Relaxed structures: P63mc BeO(10-10) on R-3m TlBiS2(10-14)

6 cells of BeO(10-10) on 2 of TlBiS2(10-14), with [1-210] along [1-210]; the film is strained by +1.7% and +0.1% in the plane and −0.5% along its normal. The learned potential PET-MAD placed the film on the substrate, for up to three pairs of terminations. DFT then relaxed up to 6 Å on each side of the interface, with the rest of the substrate held and the rest of the film rigid, and the same atoms of each slab alone.

The interface (84 Be, 16 Bi, 84 O, 32 S and 16 Tl atoms), relaxed in r2SCAN+rVV10:
232
Lattice="8.201 0 0 0 8.7439 0 0 0 51.2" pbc="T T F"
Tl 2.053 3.996 6.576
Tl 6.154 3.996 6.576
S 4.098 6.498 6.787
S 8.198 6.498 6.787
Bi 2.046 8.302 6.897
Bi 6.147 8.302 6.897
S 4.097 1.662 6.96
S 8.197 1.662 6.96
S 2.055 8.417 9.491
S 6.156 8.417 9.491
Bi 0.005 1.71 9.633
Bi 4.105 1.71 9.633
S 2.057 3.604 9.812
S 6.157 3.604 9.812
Tl 0.007 6.008 9.759
Tl 4.108 6.008 9.759
S 0 1.541 12.602
S 4.101 1.541 12.602
Bi 2.05 3.501 12.747
Bi 6.151 3.501 12.747
Tl 2.05 7.873 12.747
Tl 6.151 7.873 12.747
S 0 5.462 12.893
S 4.101 5.462 12.893
S 2.05 3.464 15.588
S 6.151 3.464 15.588
Tl 0 1.052 15.733
Tl 4.101 1.052 15.733
Bi 0 5.424 15.733
Bi 4.101 5.424 15.733
S 2.05 7.385 15.878
S 6.151 7.385 15.878
S 0 5.387 18.573
S 4.101 5.387 18.573
Tl 2.05 2.975 18.718
Tl 6.151 2.975 18.718
Bi 2.05 7.347 18.718
Bi 6.151 7.347 18.718
S 0 0.564 18.863
S 4.101 0.564 18.863
S 2.05 7.31 21.558
S 6.151 7.31 21.558
Bi 0 0.526 21.704
Bi 4.101 0.526 21.704
Tl 0 4.898 21.704
Tl 4.101 4.898 21.704
S 2.05 2.487 21.849
S 6.151 2.487 21.849
S -0.001 0.436 24.494
S 4.099 0.449 24.452
Bi 2.05 2.344 24.689
Bi 6.147 2.344 24.687
Tl 2.041 6.747 24.727
Tl 6.158 6.747 24.726
S 4.1 4.317 24.844
S 8.199 4.315 24.959
S 2.159 2.232 27.536
S 6.032 2.23 27.539
Tl 4.097 8.529 27.506
Bi 4.098 4.219 27.606
Tl 8.195 8.647 27.647
Bi 8.197 4.293 27.676
S 1.894 6.181 27.853
S 6.293 6.18 27.851
Be 1.393 6.72 30.049
Be 6.781 6.72 30.046
O 1.335 3.897 30.139
O 4.087 3.888 30.085
O 6.838 3.898 30.141
O 1.351 8.281 30.106
O 4.087 8.266 30.126
O 6.822 8.282 30.106
Be 1.373 2.367 30.193
Be 6.8 2.367 30.189
Be 4.086 2.366 30.321
Be 4.086 6.761 30.354
O 8.187 1.735 30.729
O 8.187 6.113 30.719
Be 8.187 0.05 30.765
Be 2.697 0.064 30.761
Be 5.477 0.065 30.761
O 2.726 1.738 30.798
O 5.447 1.738 30.798
Be 2.693 4.462 30.777
Be 5.481 4.462 30.777
Be 8.187 4.464 30.809
O 2.732 6.105 30.819
O 5.441 6.106 30.818
Be 8.187 6.66 32.327
Be 2.71 2.282 32.405
Be 5.462 2.281 32.405
Be 8.186 2.285 32.369
O 2.724 3.923 32.382
O 5.449 3.922 32.381
O 8.187 3.927 32.397
Be 2.701 6.657 32.397
Be 5.471 6.657 32.396
O 2.718 8.3 32.388
O 5.455 8.299 32.388
O 8.187 8.301 32.382
Be 1.349 0.075 33.127
Be 4.086 0.076 33.13
Be 6.824 0.075 33.127
O 1.346 1.742 33.117
O 4.086 1.741 33.126
O 6.826 1.741 33.117
Be 1.351 4.459 33.135
Be 4.087 4.46 33.134
Be 6.821 4.46 33.135
O 1.343 6.112 33.119
O 4.086 6.115 33.131
O 6.829 6.113 33.118
Be 1.352 2.276 34.682
Be 4.086 2.276 34.682
Be 6.819 2.276 34.682
O 1.352 3.925 34.689
O 4.086 3.925 34.689
O 6.819 3.925 34.689
Be 1.352 6.648 34.682
Be 4.086 6.648 34.682
Be 6.819 6.648 34.682
O 1.352 8.297 34.689
O 4.086 8.297 34.689
O 6.819 8.297 34.689
O 2.719 1.74 35.447
O 5.453 1.74 35.447
O 8.186 1.74 35.447
O 2.719 6.112 35.447
O 5.453 6.112 35.447
O 8.186 6.112 35.447
Be 2.719 0.09 35.454
Be 5.452 0.09 35.454
Be 8.186 0.09 35.454
Be 2.719 4.462 35.454
Be 5.452 4.462 35.454
Be 8.186 4.462 35.454
Be 2.719 2.276 37
Be 5.452 2.276 37
Be 8.186 2.276 37
O 2.719 3.925 37.007
O 5.453 3.925 37.007
O 8.186 3.925 37.007
Be 2.719 6.648 37
Be 5.452 6.648 37
Be 8.186 6.648 37
O 2.719 8.297 37.007
O 5.453 8.297 37.007
O 8.186 8.297 37.007
Be 1.352 0.09 37.772
Be 4.085 0.09 37.772
Be 6.819 0.09 37.772
O 1.352 1.74 37.765
O 4.086 1.74 37.765
O 6.819 1.74 37.765
Be 1.352 4.462 37.772
Be 4.085 4.462 37.772
Be 6.819 4.462 37.772
O 1.352 6.112 37.765
O 4.086 6.112 37.765
O 6.819 6.112 37.765
Be 1.352 2.276 39.317
Be 4.086 2.276 39.317
Be 6.819 2.276 39.317
O 1.352 3.925 39.324
O 4.086 3.925 39.324
O 6.819 3.925 39.324
Be 1.352 6.648 39.317
Be 4.086 6.648 39.317
Be 6.819 6.648 39.317
O 1.352 8.297 39.324
O 4.086 8.297 39.324
O 6.819 8.297 39.324
Be 2.719 0.09 40.089
Be 5.452 0.09 40.089
Be 8.186 0.09 40.089
O 2.719 1.74 40.082
O 5.453 1.74 40.082
O 8.186 1.74 40.082
Be 2.719 4.462 40.089
Be 5.452 4.462 40.089
Be 8.186 4.462 40.089
O 2.719 6.112 40.082
O 5.453 6.112 40.082
O 8.186 6.112 40.082
Be 2.718 2.264 41.642
Be 5.452 2.264 41.642
Be 8.185 2.264 41.642
O 2.719 3.923 41.645
O 5.452 3.923 41.645
O 8.186 3.923 41.645
Be 2.718 6.635 41.642
Be 5.452 6.635 41.642
Be 8.185 6.635 41.642
O 2.719 8.295 41.645
O 5.452 8.295 41.645
O 8.186 8.295 41.645
Be 1.352 0.103 42.358
Be 4.085 0.103 42.358
Be 6.819 0.103 42.358
O 1.351 1.736 42.379
O 4.084 1.736 42.379
O 6.818 1.736 42.379
Be 1.352 4.475 42.358
Be 4.085 4.475 42.358
Be 6.819 4.475 42.358
O 1.351 6.108 42.379
O 4.084 6.108 42.379
O 6.818 6.108 42.379
Be 1.352 2.257 44.037
Be 4.085 2.257 44.037
Be 6.819 2.257 44.037
O 1.351 3.924 43.985
O 4.085 3.924 43.985
O 6.818 3.924 43.985
Be 1.352 6.629 44.037
Be 4.085 6.629 44.037
Be 6.819 6.629 44.037
O 1.351 8.296 43.985
O 4.085 8.296 43.985
O 6.818 8.296 43.985
Be 2.718 0.225 44.441
Be 5.451 0.225 44.441
Be 8.185 0.225 44.441
Be 2.718 4.597 44.441
Be 5.451 4.597 44.441
Be 8.185 4.597 44.441
O 2.718 1.712 44.653
O 5.452 1.712 44.653
O 8.186 1.712 44.653
O 2.718 6.084 44.653
O 5.452 6.084 44.653
O 8.186 6.084 44.653

The strained slab of P63mc BeO(10-10) alone (84 Be and 84 O atoms), relaxed in r2SCAN+rVV10:
168
Lattice="8.201 0 0 0 8.7439 0 0 0 28" pbc="T T F"
O 1.352 3.897 6.72
O 4.085 3.897 6.72
O 6.819 3.897 6.72
O 1.351 8.269 6.72
O 4.085 8.27 6.72
O 6.819 8.269 6.72
Be 1.352 2.412 6.926
Be 4.085 2.412 6.926
Be 6.819 2.412 6.926
Be 1.351 6.784 6.926
Be 4.085 6.784 6.926
Be 6.819 6.784 6.926
Be 2.718 0.072 7.329
Be 5.452 0.072 7.329
Be 8.185 0.071 7.329
Be 2.718 4.444 7.329
Be 5.452 4.444 7.329
Be 8.186 4.444 7.329
O 2.718 1.74 7.388
O 5.452 1.74 7.388
O 8.186 1.74 7.388
O 2.718 6.112 7.388
O 5.452 6.112 7.388
O 8.185 6.112 7.388
Be 2.719 2.286 9.019
Be 5.453 2.287 9.018
Be 8.186 2.287 9.018
O 2.719 3.921 9
O 5.452 3.921 9
O 8.186 3.922 9.001
Be 2.719 6.658 9.019
Be 5.452 6.659 9.019
Be 8.186 6.659 9.019
O 2.719 8.293 9.001
O 5.452 8.293 9.001
O 8.186 8.294 9.001
Be 1.352 0.074 9.737
Be 4.085 0.074 9.737
Be 6.819 0.074 9.737
O 1.352 1.739 9.737
O 4.086 1.739 9.737
O 6.82 1.739 9.737
Be 1.353 4.446 9.737
Be 4.085 4.446 9.737
Be 6.819 4.446 9.737
O 1.352 6.111 9.737
O 4.086 6.111 9.737
O 6.819 6.111 9.737
Be 1.352 2.276 11.297
Be 4.086 2.276 11.297
Be 6.82 2.276 11.297
O 1.353 3.925 11.304
O 4.086 3.925 11.304
O 6.82 3.925 11.304
Be 1.352 6.648 11.297
Be 4.086 6.648 11.297
Be 6.82 6.648 11.297
O 1.353 8.297 11.304
O 4.086 8.297 11.304
O 6.82 8.297 11.304
Be 2.719 0.091 12.069
Be 5.453 0.091 12.069
Be 8.186 0.091 12.069
O 2.719 1.74 12.062
O 5.453 1.74 12.062
O 8.187 1.74 12.062
Be 2.719 4.463 12.069
Be 5.453 4.463 12.069
Be 8.186 4.463 12.069
O 2.719 6.112 12.062
O 5.453 6.112 12.062
O 8.187 6.112 12.062
Be 2.719 2.276 13.614
Be 5.453 2.276 13.614
Be 8.186 2.276 13.614
O 2.719 3.925 13.621
O 5.453 3.925 13.621
O 8.187 3.925 13.621
Be 2.719 6.648 13.614
Be 5.453 6.648 13.614
Be 8.186 6.648 13.614
O 2.719 8.297 13.621
O 5.453 8.297 13.621
O 8.187 8.297 13.621
Be 1.352 0.091 14.386
Be 4.086 0.091 14.386
Be 6.819 0.091 14.386
O 1.353 1.74 14.379
O 4.086 1.74 14.379
O 6.82 1.74 14.379
Be 1.352 4.463 14.386
Be 4.086 4.463 14.386
Be 6.819 4.463 14.386
O 1.353 6.112 14.379
O 4.086 6.112 14.379
O 6.82 6.112 14.379
Be 1.352 2.276 15.932
Be 4.086 2.276 15.932
Be 6.82 2.276 15.932
O 1.353 3.925 15.939
O 4.086 3.925 15.939
O 6.82 3.925 15.939
Be 1.352 6.648 15.932
Be 4.086 6.648 15.932
Be 6.82 6.648 15.932
O 1.353 8.297 15.939
O 4.086 8.297 15.939
O 6.82 8.297 15.939
Be 2.719 0.091 16.704
Be 5.453 0.091 16.704
Be 8.186 0.091 16.704
O 2.719 1.74 16.697
O 5.453 1.74 16.697
O 8.187 1.74 16.697
Be 2.719 4.463 16.704
Be 5.453 4.463 16.704
Be 8.186 4.463 16.704
O 2.719 6.112 16.697
O 5.453 6.112 16.697
O 8.187 6.112 16.697
Be 2.718 2.264 18.257
Be 5.452 2.264 18.257
Be 8.185 2.264 18.257
O 2.719 3.924 18.26
O 5.453 3.924 18.26
O 8.186 3.924 18.26
Be 2.718 6.636 18.257
Be 5.452 6.636 18.257
Be 8.185 6.636 18.257
O 2.719 8.296 18.26
O 5.453 8.296 18.26
O 8.186 8.296 18.26
Be 1.352 0.103 18.973
Be 4.086 0.103 18.973
Be 6.819 0.103 18.973
O 1.351 1.736 18.993
O 4.085 1.736 18.993
O 6.818 1.736 18.993
Be 1.352 4.475 18.973
Be 4.086 4.475 18.973
Be 6.819 4.475 18.973
O 1.351 6.108 18.993
O 4.085 6.108 18.993
O 6.818 6.108 18.993
O 1.351 3.924 20.599
O 4.085 3.924 20.599
O 6.819 3.924 20.599
O 1.351 8.296 20.599
O 4.085 8.296 20.599
O 6.819 8.296 20.599
Be 1.352 2.257 20.652
Be 4.085 2.257 20.652
Be 6.819 2.257 20.652
Be 1.352 6.629 20.652
Be 4.085 6.629 20.652
Be 6.819 6.629 20.652
Be 2.718 0.225 21.056
Be 5.452 0.225 21.056
Be 8.185 0.225 21.056
Be 2.718 4.597 21.056
Be 5.452 4.597 21.056
Be 8.185 4.597 21.056
O 2.719 1.713 21.268
O 5.452 1.713 21.268
O 8.186 1.713 21.268
O 2.719 6.085 21.268
O 5.452 6.085 21.268
O 8.186 6.085 21.268
